Relaxed structures: P4mm PbTiO3(100) on F-43m ZnS(110)

4 cells of PbTiO3(100) on 3 of ZnS(110), with [010] along [1-10]; the film is strained by −2.5% and −2.5% in the plane and +2.4% along its normal. The learned potential PET-MAD placed the film on the substrate, for up to three pairs of terminations. DFT then relaxed up to 6 Å on each side of the interface, with the rest of the substrate held and the rest of the film rigid, and the same atoms of each slab alone.

The strained slab of P4mm PbTiO3(100) alone (60 O, 20 Pb and 20 Ti atoms), relaxed in r2SCAN+rVV10:
100
Lattice="3.7975 0 0 0 16.1114 0 0 0 32" pbc="T T F"
O 3.796 0.168 7.039
O 3.796 8.224 7.039
O 3.796 4.217 7.078
O 3.796 12.273 7.077
O 1.898 2.236 7.171
O 1.897 6.215 7.24
O 1.898 10.292 7.171
O 1.897 14.271 7.24
Ti 1.897 0.466 7.269
Ti 1.897 4.4 7.293
Ti 1.897 8.521 7.269
Ti 1.897 12.456 7.293
Pb 3.796 6.507 8.864
Pb 3.796 14.562 8.864
O 1.897 0.262 9.102
Pb 3.796 2.485 9.111
O 1.897 4.215 9.134
O 1.897 8.317 9.102
Pb 3.796 10.541 9.111
O 1.897 12.272 9.134
O 3.796 0.167 11.125
Ti 1.897 0.422 11.139
O 1.897 2.213 11.107
O 3.796 4.169 11.117
Ti 1.897 4.49 11.15
O 1.897 6.26 11.124
O 3.796 8.223 11.125
Ti 1.897 8.477 11.139
O 1.897 10.269 11.107
O 3.796 12.225 11.117
Ti 1.897 12.546 11.15
O 1.897 14.316 11.124
O 1.898 0.165 13.098
Pb 3.794 2.603 13.1
O 1.898 4.193 13.098
Pb 3.794 6.63 13.1
O 1.898 8.221 13.098
Pb 3.794 10.658 13.1
O 1.898 12.248 13.098
Pb 3.794 14.686 13.1
O 3.797 0.123 15.09
Ti 1.897 0.445 15.092
O 1.898 2.208 15.093
O 3.797 4.151 15.09
Ti 1.897 4.473 15.092
O 1.898 6.236 15.093
O 3.797 8.178 15.09
Ti 1.897 8.501 15.092
O 1.898 10.264 15.093
O 3.797 12.206 15.09
Ti 1.897 12.529 15.092
O 1.898 14.291 15.093
O 1.898 0.165 17.085
Pb 3.794 2.603 17.087
O 1.898 4.193 17.085
Pb 3.794 6.63 17.087
O 1.898 8.221 17.085
Pb 3.794 10.658 17.087
O 1.898 12.248 17.085
Pb 3.794 14.686 17.087
O 3.797 0.123 19.078
Ti 1.897 0.445 19.079
O 1.898 2.208 19.08
O 3.797 4.151 19.078
Ti 1.897 4.473 19.079
O 1.898 6.236 19.08
O 3.797 8.178 19.078
Ti 1.897 8.501 19.079
O 1.898 10.264 19.08
O 3.797 12.206 19.078
Ti 1.897 12.529 19.079
O 1.898 14.291 19.08
Pb 0.001 2.596 21.035
Pb 0.001 6.624 21.035
Pb 0.001 10.651 21.035
Pb 0.001 14.679 21.035
O 1.894 0.165 21.052
O 1.894 4.193 21.052
O 1.894 8.221 21.052
O 1.894 12.249 21.052
O 3.795 0.1 23.061
Ti 1.899 0.449 23.089
O 1.893 2.229 23.081
O 3.795 4.128 23.061
Ti 1.899 4.477 23.089
O 1.893 6.257 23.081
O 3.795 8.156 23.061
Ti 1.899 8.505 23.089
O 1.893 10.285 23.081
O 3.795 12.184 23.061
Ti 1.899 12.532 23.089
O 1.893 14.313 23.081
O 1.896 0.146 24.972
Pb 0.004 2.753 24.98
O 1.896 4.174 24.972
Pb 0.004 6.781 24.98
O 1.896 8.202 24.972
Pb 0.004 10.809 24.98
O 1.896 12.23 24.972
Pb 0.004 14.836 24.98

The interface (60 O, 20 Pb, 30 S, 20 Ti and 30 Zn atoms), relaxed in r2SCAN+rVV10:
160
Lattice="3.7975 0 0 0 16.1114 0 0 0 51.2" pbc="T T F"
S 3.796 4.121 6.583
S 3.796 9.491 6.583
S 3.796 14.861 6.583
Zn 1.896 3.067 7.149
Zn 1.896 8.438 7.149
Zn 1.896 13.809 7.149
Zn 0.002 5.366 8.524
Zn 0.002 10.737 8.524
Zn 0.002 16.107 8.524
S 1.9 1.343 8.625
S 1.9 6.714 8.625
S 1.9 12.084 8.625
Zn 1.9 2.696 10.532
S 0.001 4.047 10.482
Zn 1.9 8.066 10.532
S 0.001 9.418 10.482
Zn 1.9 13.437 10.532
S 0.001 14.788 10.482
Zn 0 0 12.402
S 1.899 1.343 12.402
Zn 0 5.37 12.402
S 1.899 6.713 12.402
Zn 0 10.741 12.402
S 1.899 12.084 12.402
Zn 1.899 2.685 14.301
S 0 4.028 14.301
Zn 1.899 8.056 14.301
S 0 9.398 14.301
Zn 1.899 13.426 14.301
S 0 14.769 14.301
Zn 0 0 16.2
S 1.899 1.343 16.2
Zn 0 5.37 16.2
S 1.899 6.713 16.2
Zn 0 10.741 16.2
S 1.899 12.084 16.2
Zn 1.899 2.685 18.098
S 0 4.028 18.098
Zn 1.899 8.056 18.098
S 0 9.398 18.098
Zn 1.899 13.426 18.098
S 0 14.769 18.098
Zn 0 5.44 19.93
S 1.899 1.34 19.983
S 1.899 6.774 20.043
S 1.899 12.043 19.968
Zn 0 16.103 19.961
Zn 0 10.69 20.081
S 0 4.029 21.819
S 0 14.705 21.812
Zn 1.899 2.713 21.855
Zn 1.899 13.33 21.889
Zn 1.899 8.177 21.97
S 0.001 9.482 22.089
Zn 0 0.285 23.272
Zn 0.001 5.737 23.288
S 1.899 1.409 23.772
S 1.9 12.193 23.83
S 1.899 6.752 23.874
Zn 0.001 10.93 24.169
O 0.002 10.259 26
Pb 1.9 8.92 26.448
Pb 1.901 0.901 26.748
Pb 1.902 4.909 26.687
O 0.003 6.339 26.716
Pb 1.901 12.924 26.712
O 0.002 14.458 26.742
O 0.002 2.377 26.767
O 1.901 10.396 28.344
Ti 0.002 6.691 28.546
Ti 0.002 2.666 28.624
O 1.901 6.37 28.648
O 0.003 8.505 28.557
O 0.002 12.4 28.581
Ti 0.002 14.748 28.585
O 0.002 0.427 28.664
O 1.901 2.367 28.699
O 0.002 4.472 28.667
Ti 0.002 10.623 28.725
O 1.901 14.419 28.716
Pb 1.901 0.762 30.646
Pb 1.901 4.766 30.618
O 0.003 6.491 30.647
O 0.002 10.415 30.572
Pb 1.901 12.898 30.626
O 0.002 2.389 30.668
Pb 1.9 8.643 30.651
O 0.002 14.423 30.664
O 0.003 0.378 32.616
O 1.901 2.321 32.614
Ti 0.002 2.643 32.615
O 0.003 4.406 32.616
O 1.901 6.348 32.614
Ti 0.002 6.671 32.615
O 0.003 8.434 32.616
O 1.901 10.376 32.614
Ti 0.002 10.699 32.615
O 0.003 12.461 32.616
O 1.901 14.404 32.614
Ti 0.002 14.727 32.615
Pb 1.899 0.772 34.611
O 0.002 2.363 34.609
Pb 1.899 4.8 34.611
O 0.002 6.391 34.609
Pb 1.899 8.828 34.611
O 0.002 10.418 34.609
Pb 1.899 12.856 34.611
O 0.002 14.446 34.609
O 0.003 0.378 36.604
O 1.901 2.321 36.601
Ti 0.002 2.643 36.603
O 0.003 4.406 36.604
O 1.901 6.348 36.601
Ti 0.002 6.671 36.603
O 0.003 8.434 36.604
O 1.901 10.376 36.601
Ti 0.002 10.699 36.603
O 0.003 12.461 36.604
O 1.901 14.404 36.601
Ti 0.002 14.727 36.603
Pb 1.899 0.772 38.598
O 0.002 2.363 38.597
Pb 1.899 4.8 38.598
O 0.002 6.391 38.597
Pb 1.899 8.828 38.598
O 0.002 10.418 38.597
Pb 1.899 12.856 38.598
O 0.002 14.446 38.597
Ti 3.795 2.641 40.548
Ti 3.795 6.669 40.548
Ti 3.795 10.697 40.548
Ti 3.795 14.725 40.548
O 0.002 0.39 40.573
O 1.902 2.346 40.569
O 0.002 4.418 40.573
O 1.902 6.373 40.569
O 0.002 8.446 40.573
O 1.902 10.401 40.569
O 0.002 12.474 40.573
O 1.902 14.429 40.569
O 0.003 2.416 42.566
O 0.003 6.444 42.566
O 0.003 10.472 42.566
O 0.003 14.5 42.566
Pb 1.897 0.681 42.69
Pb 1.897 4.708 42.69
Pb 1.897 8.736 42.69
Pb 1.897 12.764 42.69
Ti 0 2.631 44.407
Ti 0 6.659 44.407
Ti 0 10.687 44.407
Ti 0 14.715 44.407
O 0.005 0.39 44.477
O 0.005 4.418 44.477
O 0.005 8.445 44.477
O 0.005 12.473 44.477
O 1.904 2.388 44.64
O 1.904 6.416 44.64
O 1.904 10.444 44.64
O 1.904 14.472 44.64

The strained slab of P4mm PbTiO3(100) alone (60 O, 20 Pb and 20 Ti atoms), relaxed in r2SCAN+rVV10:
100
Lattice="3.7975 0 0 0 16.1114 0 0 0 32" pbc="T T F"
Pb 1.902 0.927 7.036
O 0.003 2.359 7.041
Pb 1.902 4.955 7.036
O 0.003 6.388 7.041
Pb 1.902 8.983 7.036
O 0.003 10.415 7.041
Pb 1.902 13.011 7.036
O 0.003 14.443 7.041
O 0.002 0.409 8.927
Ti 0.003 2.648 8.923
O 0.002 4.437 8.927
Ti 0.003 6.676 8.923
O 0.002 8.465 8.927
Ti 0.003 10.704 8.924
O 0.002 12.493 8.927
Ti 0.003 14.732 8.924
O 1.901 2.304 8.955
O 1.901 6.332 8.955
O 1.901 10.36 8.955
O 1.901 14.388 8.955
Pb 1.902 0.766 10.982
O 0.003 2.373 10.965
Pb 1.902 4.794 10.982
O 0.003 6.401 10.965
Pb 1.902 8.822 10.983
O 0.003 10.429 10.965
Pb 1.902 12.85 10.983
O 0.003 14.457 10.965
O 0.004 0.383 12.939
O 1.902 2.325 12.936
Ti 0.003 2.648 12.938
O 0.004 4.411 12.939
O 1.902 6.353 12.936
Ti 0.003 6.676 12.938
O 0.004 8.438 12.939
O 1.902 10.381 12.936
Ti 0.003 10.704 12.938
O 0.004 12.466 12.939
O 1.902 14.409 12.936
Ti 0.003 14.732 12.938
Pb 1.9 0.777 14.934
O 0.003 2.368 14.932
Pb 1.9 4.805 14.934
O 0.003 6.396 14.932
Pb 1.9 8.833 14.934
O 0.003 10.423 14.932
Pb 1.9 12.861 14.934
O 0.003 14.451 14.932
O 0.004 0.383 16.927
O 1.902 2.325 16.924
Ti 0.003 2.648 16.926
O 0.004 4.411 16.927
O 1.902 6.353 16.924
Ti 0.003 6.676 16.926
O 0.004 8.438 16.927
O 1.902 10.381 16.924
Ti 0.003 10.704 16.926
O 0.004 12.466 16.927
O 1.902 14.409 16.924
Ti 0.003 14.732 16.926
Pb 1.9 0.777 18.921
O 0.003 2.368 18.919
Pb 1.9 4.805 18.921
O 0.003 6.396 18.919
Pb 1.9 8.833 18.921
O 0.003 10.423 18.919
Pb 1.9 12.861 18.921
O 0.003 14.451 18.919
O 0.003 0.395 20.896
O 1.903 2.35 20.892
Ti 3.796 2.646 20.87
O 0.003 4.423 20.896
O 1.903 6.378 20.892
Ti 3.796 6.674 20.87
O 0.003 8.451 20.896
O 1.903 10.406 20.892
Ti 3.796 10.702 20.87
O 0.003 12.479 20.896
O 1.903 14.434 20.892
Ti 3.796 14.73 20.87
O 0.004 2.421 22.889
O 0.004 6.449 22.889
O 0.004 10.477 22.889
O 0.004 14.505 22.889
Pb 1.898 0.685 23.012
Pb 1.898 4.713 23.012
Pb 1.898 8.741 23.012
Pb 1.898 12.769 23.012
Ti 0.001 2.636 24.729
Ti 0.001 6.664 24.729
Ti 0.001 10.692 24.729
Ti 0.001 14.72 24.729
O 0.006 0.395 24.8
O 0.006 4.423 24.8
O 0.006 8.45 24.8
O 0.006 12.478 24.8
O 1.905 2.393 24.962
O 1.905 6.421 24.962
O 1.905 10.449 24.962
O 1.905 14.477 24.962
